Relaxed structures from a DFT study of these cases:
- the etch step (*Si)GeCl3 + Cl2(g) → *SiCl + GeCl4(g) (Cl2 breaking the last Ge-Si back bond) on Si(111), with one H on each top Si atom
- the etch step Cl2(g) → Cl (on a further Si) + Cl (on a further Si), with the surface's Si-Si and Si-Si parted (the first reaction of Cl2 near the Ge-Si back bond of (*Si)GeCl3) on Si(111), with one H on each top Si atom

They can include metastable forms and reference structures, such as a clean host or a free molecule. Learned potentials proposed many of the starting structures, and made any amorphous part.

A slab (Cl5GeH17Si54), relaxed in r2SCAN+rVV10 with the first 27 atoms held:
77
Lattice="11.531 0 0 -5.7655 9.9861 0 0 0 27.5" pbc="T T F"
H 1.922 1.11 6
H 5.765 1.11 6
H 9.609 1.11 6
H 0 4.438 6
H 3.844 4.438 6
H 7.687 4.438 6
H -1.922 7.767 6
H 1.922 7.767 6
H 5.766 7.767 6
Si 1.922 1.11 7.496
Si 5.765 1.11 7.496
Si 9.609 1.11 7.496
Si 0 4.438 7.496
Si 3.844 4.438 7.496
Si 7.687 4.438 7.496
Si -1.922 7.767 7.496
Si 1.922 7.767 7.496
Si 5.766 7.767 7.496
Si 0 0 8.28
Si 3.844 0 8.28
Si 7.687 0 8.28
Si -1.922 3.329 8.28
Si 1.922 3.329 8.28
Si 5.766 3.329 8.28
Si -3.844 6.657 8.28
Si 0 6.657 8.28
Si 3.844 6.657 8.28
Si -0.001 0 10.629
Si 3.839 0.003 10.625
Si 7.689 0.001 10.625
Si -1.92 3.324 10.628
Si 1.921 3.329 10.636
Si 5.766 3.328 10.636
Si 0.004 6.657 10.624
Si 3.846 6.657 10.636
Si 7.687 6.654 10.625
Si 0.001 2.217 11.426
Si 3.843 2.22 11.428
Si 7.689 2.216 11.419
Si -1.917 5.547 11.395
Si 1.925 5.548 11.428
Si 5.768 5.546 11.431
Si -3.843 8.872 11.403
Si -0.003 8.879 11.393
Si 3.842 8.877 11.418
Si -1.912 5.551 13.734
Si -3.84 8.864 13.746
Si -0.012 8.878 13.731
Si 0.002 2.215 13.781
Si 3.841 2.191 13.792
Si 7.691 2.215 13.771
Si 1.901 5.565 13.791
Si 5.797 5.561 13.796
Si 3.84 8.879 13.769
Si 1.912 1.08 14.537
Si 5.777 1.093 14.537
Si 9.61 1.107 14.539
Si -0.015 4.436 14.54
Si 3.848 4.44 14.48
Si 7.724 4.432 14.527
Si -1.917 7.761 14.513
Si 1.903 7.795 14.528
Si 5.767 7.787 14.538
H 1.908 1.01 16.025
H 5.777 1.044 16.028
H 9.607 1.103 16.034
H 7.804 4.44 16.012
H -0.058 4.466 16.031
H -1.895 7.755 16.005
H 1.838 7.841 16.014
H 5.782 7.829 16.026
Ge 3.845 4.461 16.883
Cl 3.644 6.424 17.743
Cl 2.251 3.306 17.763
Cl 5.655 3.652 17.765
Cl 7.307 6.48 18.137
Cl -3.704 8.398 18.343

A slab (Cl5GeH17Si54), relaxed in r2SCAN+rVV10 with the first 27 atoms held:
77
Lattice="11.531 0 0 -5.7655 9.9861 0 0 0 27.5" pbc="T T F"
H 1.922 1.11 6
H 5.765 1.11 6
H 9.609 1.11 6
H 0 4.438 6
H 3.844 4.438 6
H 7.687 4.438 6
H -1.922 7.767 6
H 1.922 7.767 6
H 5.766 7.767 6
Si 1.922 1.11 7.496
Si 5.765 1.11 7.496
Si 9.609 1.11 7.496
Si 0 4.438 7.496
Si 3.844 4.438 7.496
Si 7.687 4.438 7.496
Si -1.922 7.767 7.496
Si 1.922 7.767 7.496
Si 5.766 7.767 7.496
Si 0 0 8.28
Si 3.844 0 8.28
Si 7.687 0 8.28
Si -1.922 3.329 8.28
Si 1.922 3.329 8.28
Si 5.766 3.329 8.28
Si -3.844 6.657 8.28
Si 0 6.657 8.28
Si 3.844 6.657 8.28
Si -0.001 0 10.63
Si 3.84 0.003 10.626
Si 7.689 0.002 10.624
Si -1.921 3.325 10.628
Si 1.921 3.329 10.636
Si 5.766 3.328 10.635
Si 0.004 6.657 10.624
Si 3.846 6.657 10.635
Si 7.687 6.655 10.626
Si 0.001 2.218 11.425
Si 3.844 2.22 11.428
Si 7.689 2.217 11.42
Si -1.918 5.547 11.396
Si 1.925 5.548 11.427
Si 5.768 5.546 11.43
Si -3.843 8.873 11.407
Si -0.002 8.878 11.392
Si 3.842 8.878 11.416
Si -1.914 5.553 13.736
Si -0.009 8.877 13.729
Si 0.001 2.217 13.78
Si 3.843 2.192 13.791
Si 7.69 2.215 13.772
Si 1.9 5.564 13.791
Si 5.794 5.561 13.794
Si -3.839 8.867 13.752
Si 3.839 8.879 13.765
Si 1.912 1.085 14.538
Si 5.777 1.09 14.536
Si 9.61 1.106 14.539
Si -0.017 4.437 14.54
Si 3.847 4.44 14.48
Si 7.721 4.433 14.528
Si -1.914 7.763 14.515
Si 1.905 7.793 14.529
Si 5.765 7.788 14.534
H 1.91 1.029 16.027
H 5.777 1.035 16.026
H 9.607 1.101 16.033
H 7.794 4.438 16.015
H -0.064 4.467 16.03
H -1.88 7.759 16.006
H 1.847 7.835 16.016
H 5.767 7.827 16.02
Ge 3.854 4.457 16.883
Cl 3.726 6.426 17.746
Cl 2.216 3.36 17.761
Cl 5.632 3.582 17.753
Cl 7.492 6.587 18.021
Cl -3.81 8.562 18.189

A slab (Cl3GeH17Si54), relaxed in r2SCAN+rVV10 with the first 27 atoms held:
75
Lattice="11.531 0 0 -5.7655 9.9861 0 0 0 30" pbc="T T F"
H 1.922 1.11 6
H 5.765 1.11 6
H 9.609 1.11 6
H 0 4.438 6
H 3.844 4.438 6
H 7.687 4.438 6
H -1.922 7.767 6
H 1.922 7.767 6
H 5.766 7.767 6
Si 1.922 1.11 7.496
Si 5.765 1.11 7.496
Si 9.609 1.11 7.496
Si 0 4.438 7.496
Si 3.844 4.438 7.496
Si 7.687 4.438 7.496
Si -1.922 7.767 7.496
Si 1.922 7.767 7.496
Si 5.766 7.767 7.496
Si 0 0 8.28
Si 3.844 0 8.28
Si 7.687 0 8.28
Si -1.922 3.329 8.28
Si 1.922 3.329 8.28
Si 5.766 3.329 8.28
Si -3.844 6.657 8.28
Si 0 6.657 8.28
Si 3.844 6.657 8.28
Si 3.844 0.003 10.623
Si 7.691 0.002 10.629
Si 11.528 0.001 10.629
Si -1.92 3.325 10.629
Si 1.922 3.326 10.635
Si 5.767 3.328 10.635
Si 0.003 6.656 10.623
Si 3.845 6.659 10.635
Si 7.686 6.656 10.624
Si 0.001 2.219 11.425
Si 3.845 2.219 11.426
Si 7.689 2.218 11.426
Si -1.92 5.547 11.395
Si 1.924 5.547 11.426
Si 5.767 5.546 11.426
Si -3.842 8.875 11.396
Si 0.001 8.876 11.394
Si 3.845 8.877 11.426
Si -1.92 5.553 13.734
Si -3.837 8.873 13.735
Si -0.003 8.873 13.732
Si 0.002 2.217 13.78
Si 3.846 2.191 13.79
Si 7.69 2.218 13.78
Si 1.9 5.561 13.787
Si 5.792 5.561 13.789
Si 3.845 8.876 13.782
Si 1.914 1.086 14.537
Si 5.779 1.086 14.536
Si 9.612 1.108 14.543
Si -0.022 4.438 14.536
Si 3.845 4.438 14.476
Si 7.714 4.44 14.536
Si -1.919 7.767 14.509
Si 1.909 7.786 14.536
Si 5.782 7.786 14.537
H 1.916 1.021 16.026
H 5.779 1.019 16.024
H 9.612 1.109 16.037
H -0.076 4.474 16.024
H 7.771 4.472 16.025
H -1.917 7.767 16.003
H 1.85 7.812 16.024
H 5.839 7.818 16.026
Ge 3.842 4.437 16.875
Cl 2.135 3.444 17.74
Cl 5.556 3.454 17.738
Cl 3.837 6.411 17.742

A slab (Cl5GeH17Si54), relaxed in r2SCAN+rVV10 with the first 27 atoms held:
77
Lattice="11.531 0 0 -5.7655 9.9861 0 0 0 30" pbc="T T F"
H 1.922 1.11 6
H 5.765 1.11 6
H 9.609 1.11 6
H 0 4.438 6
H 3.844 4.438 6
H 7.687 4.438 6
H -1.922 7.767 6
H 1.922 7.767 6
H 5.766 7.767 6
Si 1.922 1.11 7.496
Si 5.765 1.11 7.496
Si 9.609 1.11 7.496
Si 0 4.438 7.496
Si 3.844 4.438 7.496
Si 7.687 4.438 7.496
Si -1.922 7.767 7.496
Si 1.922 7.767 7.496
Si 5.766 7.767 7.496
Si 0 0 8.28
Si 3.844 0 8.28
Si 7.687 0 8.28
Si -1.922 3.329 8.28
Si 1.922 3.329 8.28
Si 5.766 3.329 8.28
Si -3.844 6.657 8.28
Si 0 6.657 8.28
Si 3.844 6.657 8.28
Si -0.003 0.003 10.628
Si 3.847 0.003 10.624
Si 1.922 3.327 10.636
Si 5.767 3.33 10.636
Si 9.609 3.326 10.629
Si 0.001 6.651 10.625
Si 3.844 6.657 10.636
Si 7.685 6.658 10.625
Si 1.924 9.985 10.625
Si 0 2.219 11.426
Si 3.847 2.22 11.428
Si 7.689 2.215 11.418
Si -1.925 5.548 11.403
Si 1.924 5.545 11.428
Si 5.767 5.549 11.431
Si -3.841 8.88 11.395
Si 0.002 8.87 11.393
Si 3.843 8.877 11.42
Si -1.93 5.554 13.745
Si -3.834 8.882 13.734
Si -0.004 8.863 13.731
Si -0.001 2.22 13.781
Si 3.85 2.19 13.792
Si 7.689 2.211 13.768
Si 1.897 5.557 13.792
Si 5.795 5.564 13.796
Si 3.843 8.878 13.771
Si 1.914 1.095 14.54
Si 5.783 1.076 14.528
Si 9.61 1.107 14.539
Si -0.03 4.44 14.538
Si 3.849 4.439 14.479
Si 7.708 4.424 14.538
Si -1.924 7.77 14.513
Si 1.914 7.782 14.537
Si 5.781 7.797 14.527
H 1.919 1.041 16.031
H 5.792 0.995 16.015
H 9.604 1.107 16.034
H 7.753 4.414 16.025
H -0.092 4.473 16.025
H -1.917 7.791 16.005
H 1.871 7.805 16.028
H 5.829 7.862 16.012
Ge 3.866 4.425 16.882
Cl 5.467 3.27 17.741
Cl 2.07 3.619 17.763
Cl 4.069 6.397 17.764
Cl 7.351 6.412 18.134
Cl -2.262 5.888 18.336

A slab (Cl5GeH17Si54), relaxed in r2SCAN+rVV10 with the first 27 atoms held:
77
Lattice="11.531 0 0 -5.7655 9.9861 0 0 0 30" pbc="T T F"
H 1.922 1.11 6
H 5.765 1.11 6
H 9.609 1.11 6
H 0 4.438 6
H 3.844 4.438 6
H 7.687 4.438 6
H -1.922 7.767 6
H 1.922 7.767 6
H 5.766 7.767 6
Si 1.922 1.11 7.496
Si 5.765 1.11 7.496
Si 9.609 1.11 7.496
Si 0 4.438 7.496
Si 3.844 4.438 7.496
Si 7.687 4.438 7.496
Si -1.922 7.767 7.496
Si 1.922 7.767 7.496
Si 5.766 7.767 7.496
Si 0 0 8.28
Si 3.844 0 8.28
Si 7.687 0 8.28
Si -1.922 3.329 8.28
Si 1.922 3.329 8.28
Si 5.766 3.329 8.28
Si -3.844 6.657 8.28
Si 0 6.657 8.28
Si 3.844 6.657 8.28
Si 3.844 0.004 10.624
Si 7.692 0.002 10.629
Si 11.526 0.003 10.629
Si 1.921 3.328 10.636
Si 5.767 3.328 10.636
Si 9.609 3.323 10.629
Si 0.004 6.655 10.624
Si 3.844 6.658 10.636
Si 7.684 6.655 10.624
Si 0.001 2.219 11.428
Si 3.845 2.22 11.428
Si 7.688 2.218 11.428
Si -1.921 5.547 11.392
Si 1.924 5.547 11.427
Si 5.765 5.547 11.428
Si -3.844 8.876 11.392
Si 0.001 8.876 11.392
Si 3.844 8.876 11.428
Si -1.921 5.545 13.731
Si -3.845 8.877 13.731
Si 0.002 8.877 13.731
Si 0 2.218 13.783
Si 3.845 2.192 13.79
Si 7.69 2.218 13.784
Si 1.899 5.561 13.79
Si 5.79 5.56 13.79
Si 3.845 8.877 13.784
Si 1.914 1.088 14.539
Si 5.777 1.088 14.54
Si 9.611 1.108 14.548
Si -0.021 4.44 14.539
Si 3.844 4.438 14.482
Si 7.711 4.439 14.54
Si -1.921 7.766 14.473
Si 1.91 7.785 14.539
Si 5.78 7.784 14.54
H 1.917 1.017 16.027
H 5.774 1.017 16.028
H 9.611 1.108 16.042
H -0.081 4.477 16.027
H 7.772 4.477 16.028
H -1.922 7.766 15.974
H 1.848 7.817 16.027
H 5.843 7.817 16.028
Ge 3.845 4.437 16.881
Cl 2.132 3.448 17.736
Cl 5.557 3.448 17.736
Cl 3.844 6.414 17.737
Cl -1.869 7.782 18.226
Cl -1.843 7.791 20.238

A slab (Cl5GeH17Si54), relaxed in r2SCAN+rVV10 with the first 27 atoms held:
77
Lattice="11.531 0 0 -5.7655 9.9861 0 0 0 30" pbc="T T F"
H 1.922 1.11 6
H 5.765 1.11 6
H 9.609 1.11 6
H 0 4.438 6
H 3.844 4.438 6
H 7.687 4.438 6
H -1.922 7.767 6
H 1.922 7.767 6
H 5.766 7.767 6
Si 1.922 1.11 7.496
Si 5.765 1.11 7.496
Si 9.609 1.11 7.496
Si 0 4.438 7.496
Si 3.844 4.438 7.496
Si 7.687 4.438 7.496
Si -1.922 7.767 7.496
Si 1.922 7.767 7.496
Si 5.766 7.767 7.496
Si 0 0 8.28
Si 3.844 0 8.28
Si 7.687 0 8.28
Si -1.922 3.329 8.28
Si 1.922 3.329 8.28
Si 5.766 3.329 8.28
Si -3.844 6.657 8.28
Si 0 6.657 8.28
Si 3.844 6.657 8.28
Si 3.844 0.003 10.624
Si 7.691 0.001 10.629
Si 11.528 0.002 10.629
Si 1.921 3.327 10.636
Si 5.767 3.327 10.635
Si 9.609 3.324 10.629
Si 0.003 6.656 10.623
Si 3.844 6.659 10.635
Si 7.685 6.656 10.623
Si 0 2.218 11.426
Si 3.845 2.219 11.427
Si 7.689 2.218 11.427
Si -1.921 5.548 11.395
Si 1.923 5.547 11.425
Si 5.766 5.547 11.425
Si -3.842 8.875 11.395
Si 0 8.875 11.396
Si 3.844 8.877 11.426
Si -1.922 5.554 13.733
Si -3.837 8.872 13.734
Si -0.005 8.872 13.734
Si 0 2.218 13.781
Si 3.845 2.19 13.79
Si 7.69 2.217 13.782
Si 1.897 5.562 13.787
Si 5.792 5.561 13.787
Si 3.845 8.877 13.781
Si 1.913 1.085 14.536
Si 5.778 1.085 14.538
Si 9.611 1.108 14.546
Si -0.024 4.44 14.535
Si 3.845 4.439 14.472
Si 7.714 4.439 14.537
Si -1.921 7.766 14.51
Si 1.909 7.786 14.537
Si 5.78 7.785 14.536
H 1.915 1.015 16.024
H 5.775 1.016 16.026
H 9.612 1.107 16.04
H -0.08 4.477 16.024
H 7.77 4.477 16.025
H -1.921 7.765 16.004
H 1.853 7.815 16.025
H 5.837 7.814 16.025
Ge 3.856 4.442 16.869
Cl 2.123 3.443 17.708
Cl 5.553 3.436 17.729
Cl 3.841 6.402 17.758
Cl 3.029 3.019 20.622
Cl 3.587 2.705 22.52

A slab (Cl5GeH17Si54), relaxed in r2SCAN+rVV10 with the first 27 atoms held:
77
Lattice="11.531 0 0 -5.7655 9.9861 0 0 0 30" pbc="T T F"
H 1.922 1.11 6
H 5.765 1.11 6
H 9.609 1.11 6
H 0 4.438 6
H 3.844 4.438 6
H 7.687 4.438 6
H -1.922 7.767 6
H 1.922 7.767 6
H 5.766 7.767 6
Si 1.922 1.11 7.496
Si 5.765 1.11 7.496
Si 9.609 1.11 7.496
Si 0 4.438 7.496
Si 3.844 4.438 7.496
Si 7.687 4.438 7.496
Si -1.922 7.767 7.496
Si 1.922 7.767 7.496
Si 5.766 7.767 7.496
Si 0 0 8.28
Si 3.844 0 8.28
Si 7.687 0 8.28
Si -1.922 3.329 8.28
Si 1.922 3.329 8.28
Si 5.766 3.329 8.28
Si -3.844 6.657 8.28
Si 0 6.657 8.28
Si 3.844 6.657 8.28
Si -0.002 0.001 10.629
Si 3.846 0.002 10.626
Si 7.692 0.001 10.628
Si 1.923 3.327 10.635
Si 5.766 3.328 10.636
Si 9.608 3.327 10.625
Si 0.002 6.654 10.624
Si 3.842 6.658 10.636
Si 7.682 6.66 10.625
Si -0.002 2.22 11.417
Si 3.846 2.218 11.431
Si 7.69 2.219 11.421
Si -1.927 5.55 11.394
Si 1.923 5.545 11.428
Si 5.764 5.548 11.428
Si -3.84 8.879 11.403
Si 0.003 8.873 11.396
Si 3.845 8.877 11.426
Si -1.93 5.558 13.732
Si -3.833 8.881 13.745
Si 0.001 8.866 13.735
Si -0.005 2.222 13.767
Si 3.847 2.186 13.796
Si 7.692 2.218 13.772
Si 1.895 5.557 13.791
Si 5.787 5.564 13.792
Si 3.847 8.877 13.78
Si 1.903 1.1 14.537
Si 5.788 1.081 14.528
Si 9.612 1.11 14.539
Si -0.035 4.441 14.528
Si 3.844 4.434 14.479
Si 7.706 4.437 14.538
Si -1.916 7.767 14.513
Si 1.916 7.781 14.541
Si 5.785 7.791 14.537
H 5.818 1.007 16.014
H 1.872 1.066 16.025
H 9.617 1.114 16.034
H -0.108 4.472 16.015
H 7.748 4.463 16.029
H -1.903 7.754 16.006
H 1.869 7.803 16.031
H 5.844 7.829 16.024
Ge 3.825 4.425 16.882
Cl 2.023 3.622 17.745
Cl 5.43 3.259 17.763
Cl 4.032 6.384 17.761
Cl 3.805 0.42 18.145
Cl -3.374 9.008 18.341
